Relaxed surfaces of TiSc2O5 (Cmcm)

Miller indices refer to the conventional cell with roughly a = 3.8 Å, b = 10.2 Å, c = 10.3 Å. A slab's termination, or an adsorbate's site, needn't be the most stable one. Unless it was free, the lattice is the bulk crystal's, which may come from another functional.

A (110) slab (50 O, 20 Sc and 10 Ti atoms), relaxed in r2SCAN with the first 32 atoms held:
80
Lattice="5.4813 0 0 0 10.0631 0 0 0 31.556" pbc="T T F"
O 3.215 1.213 12.333
O 3.215 3.819 12.333
Sc 4.109 5.685 12.67
Sc 4.109 9.41 12.67
Ti 4.453 2.516 12.8
O 5.274 7.547 13.11
O 0.137 0.843 13.24
O 0.137 4.188 13.24
O 3.989 5.875 14.694
O 3.989 9.22 14.694
O 4.334 2.516 14.824
Ti 5.155 7.547 15.134
Sc 0.017 0.653 15.264
Sc 0.017 4.378 15.264
O 0.911 6.244 15.601
O 0.911 8.85 15.601
O 1.848 1.213 15.955
O 1.848 3.819 15.955
Sc 2.742 5.685 16.292
Sc 2.742 9.41 16.292
Ti 3.086 2.516 16.422
O 3.906 7.547 16.732
O 4.251 0.843 16.862
O 4.251 4.188 16.862
O 2.622 5.875 18.316
O 2.622 9.22 18.316
O 2.967 2.516 18.446
Ti 3.787 7.547 18.756
Sc 4.131 0.653 18.886
Sc 4.131 4.378 18.886
O 5.025 6.244 19.223
O 5.025 8.85 19.223
O 1.439 5.977 7.466
O 1.439 9.118 7.466
O 1.838 2.516 7.734
Sc 2.767 0.602 8.07
Sc 2.767 4.43 8.07
Ti 2.34 7.547 8.115
O 3.742 6.25 8.388
O 3.742 8.845 8.388
O 4.703 1.206 8.547
O 4.703 3.825 8.547
Sc 0.058 5.688 9
Sc 0.058 9.406 9
Ti 0.462 2.516 9.06
O 1.586 0.778 9.627
O 1.586 4.254 9.627
O 1.217 7.547 9.587
O 5.358 5.869 11.062
O 5.358 9.226 11.062
O 0.254 2.516 11.176
Sc 1.376 0.66 11.646
Sc 1.376 4.371 11.646
Ti 1.031 7.547 11.595
O 2.265 6.243 12.041
O 2.265 8.852 12.041
O 0.495 1.211 19.515
O 0.495 3.82 19.515
Sc 1.383 5.692 19.91
Sc 1.383 9.403 19.91
Ti 1.728 2.516 19.961
O 2.505 7.547 20.38
O 2.882 0.837 20.494
O 2.882 4.194 20.494
O 1.173 5.809 21.929
O 1.173 9.286 21.929
O 1.542 2.516 21.969
Ti 2.298 7.547 22.496
Sc 2.701 0.657 22.556
Sc 2.701 4.375 22.556
O 3.538 6.238 23.009
O 3.538 8.857 23.009
O 4.499 1.218 23.168
O 4.499 3.813 23.168
Ti 0.419 2.516 23.441
Sc 5.474 5.634 23.487
Sc 5.474 9.461 23.487
O 0.921 7.547 23.822
O 1.32 0.945 24.09
O 1.32 4.086 24.09
